Relaxed structures: Ru2Si on Cd2SeTe(110)

The contact is strained to fit the semiconductor's face, in one or more orientations, and the learned potential PET-MAD chose the terminations. DFT then relaxed each cell, with the semiconductor's middle held.

A periodic cell with two interfaces (Cd46Ru96Se25Si48Te26), relaxed in r2SCAN:
241
Lattice="9.0015 0 0 0 12.6484 0 1.6694 3.0832 44.2685" pbc="T T T"
Te 2.25 1.581 0
Te 6.751 1.581 0
Cd 0 6.213 0
Cd 4.501 6.213 0
Te 2.25 7.905 0
Te 6.751 7.905 0
Cd 0 12.537 0
Cd 4.501 12.537 0
Cd 2.25 3.273 2.25
Cd 6.751 3.273 2.25
Se 4.501 4.744 2.25
Se 9.002 4.744 2.25
Cd 2.25 9.598 2.25
Cd 6.751 9.598 2.25
Se 4.501 11.068 2.25
Se 9.002 11.068 2.25
Te 2.25 1.581 4.5
Te 6.751 1.581 4.5
Cd 4.501 6.213 4.5
Cd 9.002 6.213 4.5
Te 2.25 7.905 4.5
Te 6.751 7.905 4.5
Cd 4.501 12.537 4.5
Cd 9.002 12.537 4.5
Se 4.466 4.655 6.662
Se 9.005 4.674 6.679
Cd 2.24 9.631 6.729
Se 4.52 11.004 6.667
Cd 2.208 3.168 6.825
Cd 6.744 3.252 6.77
Cd 6.769 9.568 6.791
Se 8.969 11.089 6.772
Cd 4.669 6.6 8.359
Cd 8.648 12.938 8.655
Cd 9.308 6.21 8.807
Cd 4.219 12.304 8.945
Te 2.101 1.482 9.103
Te 6.315 1.685 9.074
Te 7.013 7.879 9.071
Te 2.438 8.029 9.058
Te 0.667 4.859 11.241
Te 5.09 11.15 11.351
Cd 2.525 2.603 11.74
Cd 5.5 2.287 11.804
Cd 2.632 6.814 11.82
Cd 6.471 8.573 11.784
Se 8.511 1.544 12.248
Se 5.455 5.52 12.19
Se 8.459 10.893 12.228
Se 2.447 9.76 12.293
Ru 3.788 11.091 13.848
Ru 3.945 1.845 14.045
Ru 0.966 5.886 13.995
Ru 6.651 6.805 13.994
Ru 0.814 10.057 14.037
Ru 8.843 12.536 13.974
Ru 6.944 1.765 14.094
Ru 0.689 2.555 14.145
Ru 5.824 4.112 14.145
Ru 3.915 5.951 14.113
Ru 7.031 10.275 14.143
Si 8.131 4.465 14.236
Si 8.716 7.97 14.181
Ru 2.832 8.338 14.186
Si 5.702 12.43 14.183
Si 2.188 12.904 14.181
Si 2.689 3.95 14.264
Si 5.164 8.726 14.292
Si 5.452 2.023 16.106
Si 5.978 5.507 16.117
Si 2.434 6.26 16.086
Si 2.942 9.786 16.127
Ru 1.54 11.733 16.149
Ru 7.071 12.41 16.116
Si 8.981 1.297 16.154
Ru 2.325 1.76 16.242
Ru 7.608 3.283 16.211
Ru 4.043 3.955 16.175
Ru 1.233 4.183 16.249
Ru 8.331 5.998 16.19
Ru 4.614 7.487 16.208
Ru 1 8.185 16.162
Ru 7.225 8.375 16.21
Ru 5.299 10.222 16.209
Si 8.442 10.435 16.166
Ru 4.225 12.609 16.159
Ru 6.851 1.658 18.215
Ru 4.157 1.913 18.193
Ru 9.455 2.508 18.221
Si 2.593 3.772 18.204
Ru 5.815 4.086 18.224
Si 8.213 4.61 18.207
Ru 3.841 5.869 18.211
Ru 1.157 6.175 18.199
Ru 6.459 6.715 18.198
Si 8.575 8.019 18.198
Ru 2.818 8.315 18.191
Si 5.207 8.809 18.207
Ru 0.855 10.092 18.213
Ru 7.125 10.371 18.2
Ru 3.439 10.972 18.197
Si 5.587 12.239 18.153
Ru 8.798 12.514 18.23
Si 2.174 13.022 18.2
Ru 2.296 1.766 20.228
Si 5.532 2.056 20.235
Ru 7.651 3.331 20.234
Ru 3.952 3.915 20.242
Ru 1.245 4.188 20.226
Si 5.902 5.449 20.234
Ru 8.299 5.981 20.235
Si 2.529 6.272 20.242
Ru 4.641 7.539 20.227
Ru 0.952 8.135 20.234
Ru 7.237 8.401 20.216
Si 2.895 9.674 20.219
Ru 5.281 10.196 20.226
Si 8.53 10.487 20.223
Ru 1.64 11.773 20.238
Ru 6.939 12.35 20.227
Ru 4.242 12.621 20.223
Si 8.902 13.881 20.248
Ru 6.459 6.718 22.247
Si 5.203 8.813 22.242
Ru 7.142 10.353 22.24
Ru 6.855 1.654 22.259
Ru 4.154 1.924 22.267
Ru 9.459 2.51 22.267
Si 2.568 3.787 22.274
Ru 5.811 4.072 22.267
Si 8.199 4.599 22.262
Ru 3.857 5.863 22.275
Ru 1.152 6.13 22.262
Si 8.564 8 22.251
Ru 2.813 8.3 22.263
Ru 0.86 10.081 22.253
Ru 3.445 10.951 22.251
Si 5.566 12.217 22.257
Ru 8.803 12.514 22.273
Si 2.195 13.054 22.254
Si 8.517 10.492 24.24
Ru 2.295 1.767 24.285
Si 5.505 2.042 24.327
Ru 7.661 3.309 24.299
Ru 3.966 3.901 24.304
Ru 1.244 4.182 24.299
Si 5.907 5.456 24.281
Ru 8.287 5.963 24.279
Si 2.504 6.254 24.318
Ru 4.667 7.536 24.269
Ru 0.954 8.1 24.264
Ru 7.248 8.398 24.286
Si 2.902 9.722 24.296
Ru 5.288 10.184 24.267
Ru 1.647 11.783 24.274
Ru 6.947 12.355 24.289
Ru 4.248 12.619 24.266
Si 8.927 13.91 24.323
Ru 2.797 8.306 26.216
Ru 9.881 10.112 26.197
Ru 5.796 4.074 26.283
Ru 3.87 5.906 26.266
Ru 6.5 6.728 26.322
Si 8.655 8.038 26.33
Si 5.159 8.721 26.342
Ru 7.108 10.332 26.264
Ru 3.536 11.063 26.349
Ru 8.778 12.51 26.277
Ru 6.859 14.316 26.293
Ru 9.553 2.581 26.413
Si 2.652 3.831 26.371
Si 8.139 4.524 26.379
Ru 1.036 6.079 26.381
Si 5.658 12.252 26.397
Si 2.108 12.978 26.37
Ru 4.028 14.479 26.383
Si 3.073 9.742 28.236
Si 8.438 10.439 28.231
Si 5.386 2.01 28.271
Ru 4.112 4.076 28.349
Si 2.41 6.171 28.28
Ru 7.236 8.398 28.261
Ru 5.394 10.206 28.298
Ru 1.485 11.596 28.339
Si 8.997 13.948 28.313
Si 5.917 5.626 28.355
Ru 1.155 8.324 28.369
Ru 7.433 3.211 28.464
Ru 8.236 5.946 28.525
Ru 4.343 7.499 28.451
Ru 7.119 12.491 28.454
Ru 1.257 4.169 28.599
Ru 4.311 12.587 28.612
Ru 2.298 14.344 28.595
Se 5.768 11.559 30.319
Te 8.587 7.831 30.366
Te 2.879 3.435 30.49
Te 2.497 12.573 30.488
Te 8.522 4.379 30.554
Cd 5.62 8.458 30.696
Cd 6.885 14.305 30.679
Cd 2.779 7.848 30.767
Se 6.033 14.264 33.143
Se 1.966 7.471 33.235
Se 5.975 7.593 33.171
Cd 3.6 13.133 33.343
Se 1.34 14.46 33.279
Cd 8.446 6.829 33.396
Cd 8.275 13.026 33.775
Te 3.877 4.824 35
Cd 1.798 9.206 35.222
Cd 6.067 9.203 35.228
Te 3.914 11.05 35.181
Te 8.391 4.723 35.305
Te 8.416 10.791 35.324
Cd 6.027 3.241 35.54
Cd 1.744 3.179 35.556
Cd 3.888 6.243 37.39
Cd 8.378 6.424 37.53
Se 1.677 7.822 37.539
Se 6.094 7.829 37.549
Cd 8.433 12.633 37.5
Cd 3.926 12.665 37.509
Se 6.189 14.119 37.534
Se 1.665 14.106 37.589
Cd 1.669 2.972 39.768
Cd 6.17 2.972 39.768
Te 3.92 4.664 39.768
Te 8.421 4.664 39.768
Cd 1.669 9.296 39.768
Cd 6.17 9.296 39.768
Te 3.92 10.988 39.768
Te 8.421 10.988 39.768
Cd 3.92 6.357 42.018
Cd 8.421 6.357 42.018
Se 1.669 7.827 42.018
Se 6.17 7.827 42.018
Cd 3.92 12.681 42.018
Cd 8.421 12.681 42.018
Se 1.669 14.151 42.018
Se 6.17 14.151 42.018

A periodic cell with two interfaces (Cd38Ru55Se19Si32Te22), relaxed in r2SCAN:
166
Lattice="4.5008 6.3242 0 -9.0015 6.3242 0 1.8587 2.2164 43.2928" pbc="T T T"
Te -2.25 1.58 0
Cd -4.501 6.213 0
Cd 0 6.213 0
Te -6.751 7.905 0
Te -2.25 7.905 0
Cd -4.501 12.537 0
Cd -2.25 3.273 2.25
Cd 2.25 3.273 2.25
Se -4.501 4.744 2.25
Se 0 4.744 2.25
Cd -2.25 9.598 2.25
Se -4.501 11.068 2.25
Cd -4.501 6.213 4.5
Cd 0 6.213 4.5
Te -6.751 7.905 4.5
Te -2.25 7.905 4.5
Te 2.25 7.905 4.5
Cd -4.501 12.537 4.5
Cd 2.27 3.296 6.748
Se -0.042 4.671 6.714
Cd -2.225 9.645 6.702
Se -4.477 11.099 6.744
Cd -2.297 3.213 6.779
Se -4.483 4.777 6.753
Te 2.176 7.67 8.933
Te -2.221 7.942 8.918
Cd -0.167 6.065 8.992
Cd -4.5 6.276 8.988
Cd -4.368 12.596 8.982
Te -6.712 8.054 9.095
Cd -2.523 3.347 10.788
Cd -1.903 9.757 11.023
Se -4.231 11.05 11.123
Se -0.258 4.605 11.239
Cd 2.276 3.524 11.27
Se -4.404 5.04 11.29
Te -2.112 7.999 13.267
Se 2.371 4.931 13.616
Cd -1.409 5.107 13.712
Te -5.697 7.936 13.734
Te 1.452 8.305 13.738
Cd -3.855 11.922 13.654
Si -5.263 5.176 15.398
Ru -0.443 7.373 15.35
Si -3.153 9.03 15.356
Ru -5.37 9.997 15.399
Si -0.408 2.559 15.472
Ru -3.202 3.883 15.497
Si 1.15 5.586 15.456
Ru -7.509 7.397 15.515
Ru -4.733 7.411 16.157
Ru 2.192 7.606 16.2
Si -2.679 6.131 16.408
Ru -0.723 4.706 16.541
Si 4.114 6.096 16.483
Ru -2.882 11.071 16.483
Si -6.72 8.993 17.009
Si -0.002 8.976 16.968
Ru -2.261 8.288 17.436
Ru 2.191 5.022 17.507
Ru -4.617 4.995 17.622
Ru 0.012 1.997 17.7
Ru 0.155 6.829 18.101
Ru -4.625 9.605 18.059
Ru -2.452 3.276 18.159
Ru -6.659 6.846 18.157
Si -0.169 4.359 18.818
Si -4.347 7.295 18.765
Si 2.471 7.283 18.753
Si -2.478 10.745 18.824
Ru -2.329 5.92 18.903
Ru -4.606 12.204 19.019
Ru -0.485 9.305 19.296
Ru 1.858 2.967 19.372
Ru -5.148 5.476 20.149
Ru 1.69 5.454 20.121
Ru -2.912 8.675 20.108
Ru -0.659 2.368 20.266
Si -3.085 4.153 20.376
Si -1 7.212 20.434
Si -5.245 10.33 20.43
Si -7.646 7.219 20.477
Ru 1.228 8.062 20.797
Ru -0.808 4.921 21.116
Ru -5.419 8.028 21.174
Ru -3.153 11.224 21.236
Ru -3.142 6.436 21.663
Ru 3.581 6.452 21.769
Ru 1.403 3.335 21.893
Ru -0.921 9.672 21.875
Si -5.461 5.709 22.527
Si -3.131 8.797 22.55
Ru 1.875 9.941 22.645
Si 1.574 5.658 22.655
Ru -0.441 6.999 22.794
Si 3.865 8.548 22.796
Ru -5.14 10.188 22.932
Ru -7.408 7.112 22.956
Ru -0.228 4.442 23.609
Si -2.275 5.8 23.749
Ru -4.668 7.509 23.826
Ru -2.607 10.786 23.808
Si 0.149 8.912 23.936
Si -4.617 12.209 24.06
Ru 2.139 7.488 24.177
Si -6.498 8.811 24.447
Ru 0.103 11.205 24.626
Ru -2.219 8.167 24.808
Ru 2.1 4.779 24.993
Ru 0.231 2.046 25.054
Ru -1.95 3.676 25.356
Ru -0.406 6.295 25.577
Ru -4.394 9.813 25.59
Ru -2.193 12.745 25.575
Si -2.711 6.069 26.093
Si -1.881 10.304 26.104
Ru 0.127 8.953 26.236
Si 0.201 4.111 26.289
Ru 3.949 6.198 26.316
Si -4.8 7.614 26.393
Si 2.031 7.542 26.596
Ru -6.826 9.002 26.912
Ru -4.487 5.38 27.37
Si 1.731 10.072 27.572
Ru 1.505 5.456 27.692
Ru 3.774 8.792 27.665
Si -5.38 10.624 27.736
Si -3.323 13.391 27.673
Ru -3.067 11.121 27.988
Te -0.477 7.205 28.107
Cd -3.39 6.991 29.274
Cd 2.571 7.3 29.588
Te -1.006 10.759 29.594
Te 0.222 4.056 29.665
Cd -6.686 8.449 29.738
Te -4.202 9.915 30.157
Cd -0.434 5.486 32.014
Se -2.7 6.845 31.983
Se 1.897 6.898 32.139
Se -2.649 13.501 32.106
Cd -4.786 11.893 32.179
Cd -0.54 11.891 32.187
Cd -2.681 8.332 34.232
Te -0.409 3.848 34.3
Cd 1.895 8.441 34.328
Te -0.431 10.036 34.269
Cd -7.146 8.534 34.394
Te -4.841 10.13 34.361
Se -2.677 6.945 36.537
Cd -0.404 11.766 36.511
Cd -0.416 5.515 36.562
Cd 4.12 5.525 36.582
Se 1.854 6.959 36.558
Se -2.625 13.287 36.557
Te -0.392 3.797 38.793
Cd -7.143 8.43 38.793
Cd -2.642 8.43 38.793
Cd 1.859 8.43 38.793
Te -4.892 10.121 38.793
Te -0.392 10.121 38.793
Cd -0.392 5.49 41.043
Cd 4.109 5.49 41.043
Se -2.642 6.96 41.043
Se 1.859 6.96 41.043
Cd -0.392 11.814 41.043
Se -2.642 13.284 41.043
